Relaxed crystal structures

Cs3LiSi4 (Pnma), relaxed in r2SCAN:
{"group": "Pnma", "cell": {"a": 8.125, "b": 10.084, "c": 13.4}, "sites": [["Cs", "4c", 0.1431, 0.25, 0.4028], ["Cs", "8d", 0.146, 0.0521, 0.6959], ["Li", "4a", 0, 0, 0], ["Si", "4c", 0.0084, 0.25, 0.9242], ["Si", "4c", 0.1281, 0.25, 0.0908], ["Si", "8d", 0.2364, 0.633, 0.4552]]}

CsSiTe2 (C2/m), relaxed in r2SCAN:
{"group": "C2/m", "cell": {"a": 18.125, "b": 7.859, "c": 4.883, "beta": 103.45}, "sites": [["Cs", "4i", 0.6586, 0, 0.633], ["Si", "4i", 0.0432, 0, 0.7241], ["Te", "4i", 0.1757, 0, 0.7101], ["Te", "4g", 0, 0.246, 0]]}

KSiTe2 (Fmm2), relaxed in r2SCAN:
{"group": "Fmm2", "cell": {"a": 13.89, "b": 13.794, "c": 12.834}, "sites": [["K", "8b", 0.25, 0.25, 0.25], ["K", "8d", 0.354, 0, 0.0513], ["Si", "8d", 0.0879, 0, 0.1068], ["Si", "8c", 0, 0.0884, 0.8708], ["Te", "8d", 0.1815, 0, 0.268], ["Te", "8c", 0, 0.1705, 0.702], ["Te", "16e", 0.1376, 0.1425, -0.0092]]}

CsRbSi2Te4 (Fmm2), relaxed in r2SCAN:
{"group": "Fmm2", "cell": {"a": 14.506, "b": 15.079, "c": 12.873}, "sites": [["Cs", "8b", 0.25, 0.25, 0.25], ["Rb", "8d", 0.3516, 0, 0.0513], ["Si", "8d", 0.0844, 0, 0.1071], ["Si", "8c", 0, 0.0814, 0.8708], ["Te", "8d", 0.1745, 0, 0.2669], ["Te", "8c", 0, 0.1573, 0.7032], ["Te", "16e", 0.1316, 0.1303, -0.0088]]}

CsSiTe2 (P42/nmc), relaxed in r2SCAN:
{"group": "P4_2/nmc", "origin": 1, "cell": {"a": 10.862, "c": 12.066}, "sites": [["Cs", "8g", 0, 0.2845, 0.3188], ["Si", "8g", 0, 0.114, 0.8764], ["Te", "8g", 0, 0.2226, 0.6993], ["Te", "8f", 0.1791, 0.1791, 0]]}

CsSiTe2 (I-42m), relaxed in r2SCAN:
{"group": "I-42m", "cell": {"a": 12.343, "c": 11.358}, "sites": [["Cs", "8i", 0.1817, 0.1817, 0.3518], ["Si", "8i", 0.0705, 0.0705, 0.871], ["Te", "8f", 0.2249, 0, 0], ["Te", "8i", 0.1306, 0.1306, 0.6778]]}

RbSiTe2 (I-42m), relaxed in r2SCAN:
{"group": "I-42m", "cell": {"a": 11.654, "c": 11.417}, "sites": [["Rb", "8i", 0.1769, 0.1769, 0.3616], ["Si", "8i", 0.0744, 0.0744, 0.872], ["Te", "8f", 0.238, 0, 0], ["Te", "8i", 0.1401, 0.1401, 0.6807]]}

CsSiTe2 (P1), relaxed in r2SCAN:
{"group": "P1", "cell": {"a": 11.393, "b": 11.552, "c": 10.014, "alpha": 57.7, "beta": 54.51, "gamma": 90.94}, "sites": [["Cs", "1a", 0.768, 0.768, 0.8], ["Cs", "1a", 0.378, 0.5057, 0.7797], ["Cs", "1a", 0.5191, 0.202, 0.2189], ["Cs", "1a", 0.7442, 0.2696, 0.5057], ["Si", "1a", 0.1858, 0.2025, 0.7619], ["Si", "1a", 0.0256, 0.0629, 0.7565], ["Si", "1a", 0.9314, 0.8169, 0.2412], ["Si", "1a", 0.7822, 0.969, 0.2562], ["Te", "1a", 0.4583, 0.4241, 0.4162], ["Te", "1a", 0.1103, 0.1779, 0.4082], ["Te", "1a", 0.8017, 0.56, 0.5898], ["Te", "1a", 0.5492, 0.8934, 0.6076], ["Te", "1a", 0.2137, 0.0109, 0.0197], ["Te", "1a", 0.722, -0.0123, 0.0368], ["Te", "1a", -0.0203, 0.2571, -0.0081], ["Te", "1a", 0.0048, 0.7942, -0.0365]]}

RbSiTe2 (Fmm2), relaxed in r2SCAN:
{"group": "Fmm2", "cell": {"a": 14.298, "b": 14.187, "c": 13.008}, "sites": [["Rb", "8b", 0.25, 0.25, 0.25], ["Rb", "8d", 0.3548, 0, 0.047], ["Si", "8d", 0.0857, 0, 0.1048], ["Si", "8c", 0, 0.0863, 0.8714], ["Te", "8d", 0.1763, 0, 0.2637], ["Te", "8c", 0, 0.1677, 0.706], ["Te", "16e", 0.1337, 0.1386, -0.0099]]}

Cs2MgSi4Te8 (I-42m), relaxed in r2SCAN:
{"group": "I-42m", "cell": {"a": 10.936, "c": 10.808}, "sites": [["Cs", "4d", 0, 0.5, 0.25], ["Mg", "2b", 0, 0, 0.5], ["Si", "8i", 0.0785, 0.0785, 0.8628], ["Te", "8f", 0.2503, 0, 0], ["Te", "8i", 0.1478, 0.1478, 0.6587]]}
